Relaxed structures: C2/m As2Te3(001) on Cmm2 V2MoO8(010)

2 cells of As2Te3(001) on 4 of V2MoO8(010), with [010] along [001]; the film is strained by −0.2% and −0.6% in the plane and +0.6% along its normal. The learned potential PET-MAD placed the film on the substrate, for up to three pairs of terminations. DFT then relaxed up to 6 Å on each side of the interface, with the rest of the substrate held and the rest of the film rigid, and the same atoms of each slab alone.

The interface (24 As, 12 Mo, 96 O, 36 Te and 24 V atoms), relaxed in r2SCAN+rVV10:
192
Lattice="0 3.9991 0 -14.6168 0 0 0 0 71.68" pbc="T T F"
O -12.913 3.449 6.724
O -9.259 3.449 6.724
O -5.604 3.449 6.724
O -1.95 3.449 6.724
O -11.029 1.367 6.892
O -7.374 1.367 6.892
O -3.72 1.367 6.892
O -0.066 1.367 6.892
V -14.549 3.779 7.129
V -10.895 3.779 7.129
V -7.241 3.779 7.129
V -3.586 3.779 7.129
O -10.964 3.598 8.864
O -7.309 3.598 8.864
O -3.655 3.598 8.864
O -0.001 3.598 8.864
O -11.049 1.61 10.735
O -7.394 1.61 10.735
O -3.74 1.61 10.735
O -0.086 1.61 10.735
O -12.845 3.528 10.742
O -9.191 3.528 10.742
O -5.537 3.528 10.742
O -1.883 3.528 10.742
Mo -11.092 3.913 10.733
Mo -7.438 3.913 10.733
Mo -3.784 3.913 10.733
Mo -0.13 3.913 10.733
O -10.963 3.604 12.6
O -7.308 3.604 12.6
O -3.654 3.604 12.6
O 0 3.604 12.6
O -10.963 1.577 14.324
O -7.308 1.577 14.324
O -3.654 1.577 14.324
O 0 1.577 14.324
V -10.963 3.973 14.332
V -7.308 3.973 14.332
V -3.654 3.973 14.332
V 0 3.973 14.332
O -12.79 3.65 14.734
O -9.136 3.65 14.734
O -5.481 3.65 14.734
O -1.827 3.65 14.734
O -10.963 3.65 16.311
O -7.308 3.65 16.311
O -3.654 3.65 16.311
O 0 3.65 16.311
O -12.79 1.577 16.722
O -9.136 1.577 16.722
O -5.481 1.577 16.722
O -1.827 1.577 16.722
V -12.79 3.973 16.713
V -9.136 3.973 16.713
V -5.481 3.973 16.713
V -1.827 3.973 16.713
O -12.79 3.604 18.446
O -9.136 3.604 18.446
O -5.481 3.604 18.446
O -1.827 3.604 18.446
O -12.79 1.603 20.323
O -9.136 1.603 20.323
O -5.481 1.603 20.323
O -1.827 1.603 20.323
O -10.963 3.535 20.323
O -7.308 3.535 20.323
O -3.654 3.535 20.323
O 0 3.535 20.323
Mo -12.79 3.897 20.323
Mo -9.136 3.897 20.323
Mo -5.481 3.897 20.323
Mo -1.827 3.897 20.323
O -12.79 3.604 22.199
O -9.136 3.604 22.199
O -5.481 3.604 22.199
O -1.827 3.604 22.199
O -12.79 1.577 23.924
O -9.136 1.577 23.924
O -5.481 1.577 23.924
O -1.827 1.577 23.924
V -12.79 3.973 23.932
V -9.136 3.973 23.932
V -5.481 3.973 23.932
V -1.827 3.973 23.932
O -10.963 3.65 24.334
O -7.308 3.65 24.334
O -3.654 3.65 24.334
O 0 3.65 24.334
O -12.79 3.65 25.911
O -9.136 3.65 25.911
O -5.481 3.65 25.911
O -1.827 3.65 25.911
O -10.963 1.577 26.321
O -7.308 1.577 26.321
O -3.654 1.577 26.321
O 0 1.577 26.321
V -10.963 3.973 26.313
V -7.308 3.973 26.313
V -3.654 3.973 26.313
V 0 3.973 26.313
O -10.963 3.604 28.045
O -7.308 3.604 28.045
O -3.654 3.604 28.045
O 0 3.604 28.045
O -10.929 1.597 29.925
O -7.266 1.599 29.931
O -3.596 1.576 29.922
O -9.105 3.517 29.851
O -5.475 3.524 29.895
Mo -14.553 3.825 29.938
Mo -10.893 3.896 29.866
Mo -7.249 3.898 29.88
Mo -3.592 3.874 29.899
O -14.573 1.529 29.982
O -12.732 3.503 30.003
O -1.798 3.496 30.028
O -10.721 3.617 31.817
O -7.403 3.582 31.794
O -3.839 3.565 31.794
O -14.527 3.481 31.92
V -4.257 3.914 33.437
O -4.279 1.518 33.502
V -10.718 3.912 33.473
V -7.476 3.898 33.474
O -10.754 1.514 33.632
O -7.504 1.504 33.558
V -14.099 3.776 33.579
O -14.37 1.369 33.742
O -12.45 3.514 33.964
O -9.118 3.532 34.228
O -5.874 3.527 34.155
O -2.812 3.571 34.436
As -2.291 0.67 35.757
As -8.94 1.667 36.332
Te -0.174 3.279 36.294
Te -11.403 1.683 37.255
Te -4.205 3.829 37.416
Te -7.927 3.659 37.852
As -3.185 1.763 39.222
As -10.548 3.698 39.164
Te -5.578 1.786 40.323
Te -13.001 3.748 40.392
Te -9.456 1.704 40.892
Te -2.128 3.794 41.032
As -11.915 1.774 42.083
As -4.607 3.774 42.083
Te -14.583 1.715 43.536
Te -7.275 3.715 43.536
Te -3.746 1.75 44.029
Te -11.055 3.75 44.029
As -6.185 1.731 45.039
As -13.493 3.731 45.039
As -9.633 1.793 46.327
As -2.324 3.793 46.327
Te -12.069 1.77 47.347
Te -4.761 3.77 47.347
Te -1.219 1.81 47.821
Te -8.527 3.81 47.821
As -3.888 1.755 49.287
As -11.197 3.755 49.287
Te -6.408 1.738 50.378
Te -13.717 3.738 50.378
Te -10.202 1.779 51.038
Te -2.893 3.778 51.038
As -12.723 1.774 52.129
As -5.415 3.774 52.129
Te -0.774 1.715 53.582
Te -8.082 3.715 53.582
Te -4.554 1.75 54.075
Te -11.862 3.75 54.075
As -6.992 1.731 55.085
As -14.301 3.731 55.085
As -10.44 1.793 56.373
As -3.132 3.793 56.373
Te -12.877 1.77 57.393
Te -5.569 3.77 57.393
Te -2.027 1.81 57.867
Te -9.335 3.81 57.867
As -4.696 1.755 59.333
As -12.004 3.755 59.333
Te -7.201 1.761 60.431
Te -14.51 3.76 60.431
Te -11.017 1.761 61.104
Te -3.709 3.761 61.104
As -13.514 1.761 62.206
As -6.205 3.761 62.206
Te -1.628 1.757 63.573
Te -8.936 3.757 63.573
Te -5.418 1.765 64.181
Te -12.726 3.765 64.181
As -7.874 1.757 65.025
As -0.566 3.757 65.025

The strained slab of C2/m As2Te3(001) alone (24 As and 36 Te atoms), relaxed in r2SCAN+rVV10:
60
Lattice="0 3.9991 0 -14.6168 0 0 0 0 43.2" pbc="T T F"
As -8.777 1.727 7.334
As -1.47 3.726 7.335
Te -11.242 1.725 8.14
Te -3.934 3.724 8.144
Te -0.443 1.726 8.833
Te -7.748 3.726 8.83
As -3.157 1.732 10.102
As -10.464 3.732 10.097
Te -5.617 1.731 11.248
Te -12.922 3.73 11.246
Te -9.423 1.727 11.826
Te -2.113 3.727 11.83
As -11.906 1.742 12.976
As -4.598 3.742 12.976
Te -14.574 1.683 14.429
Te -7.265 3.683 14.429
Te -3.737 1.718 14.922
Te -11.045 3.717 14.922
As -6.175 1.699 15.932
As -13.484 3.699 15.932
As -9.624 1.761 17.22
As -2.315 3.76 17.22
Te -12.06 1.738 18.24
Te -4.752 3.737 18.24
Te -1.21 1.778 18.714
Te -8.518 3.777 18.714
As -3.879 1.723 20.18
As -11.188 3.722 20.18
Te -6.399 1.706 21.271
Te -13.707 3.706 21.271
Te -10.192 1.746 21.931
Te -2.884 3.746 21.931
As -12.714 1.742 23.022
As -5.405 3.742 23.022
Te -0.765 1.683 24.475
Te -8.073 3.683 24.475
Te -4.545 1.718 24.968
Te -11.853 3.717 24.968
As -6.983 1.699 25.978
As -14.291 3.699 25.978
As -10.431 1.761 27.266
As -3.123 3.76 27.266
Te -12.868 1.738 28.286
Te -5.56 3.737 28.286
Te -2.017 1.778 28.76
Te -9.326 3.777 28.76
As -4.687 1.723 30.226
As -11.995 3.722 30.226
Te -7.192 1.728 31.324
Te -14.5 3.728 31.324
Te -11.008 1.729 31.997
Te -3.699 3.728 31.997
As -13.504 1.729 33.099
As -6.196 3.728 33.099
Te -1.618 1.725 34.467
Te -8.927 3.724 34.467
Te -5.408 1.733 35.074
Te -12.717 3.733 35.074
As -7.865 1.725 35.918
As -0.557 3.724 35.918
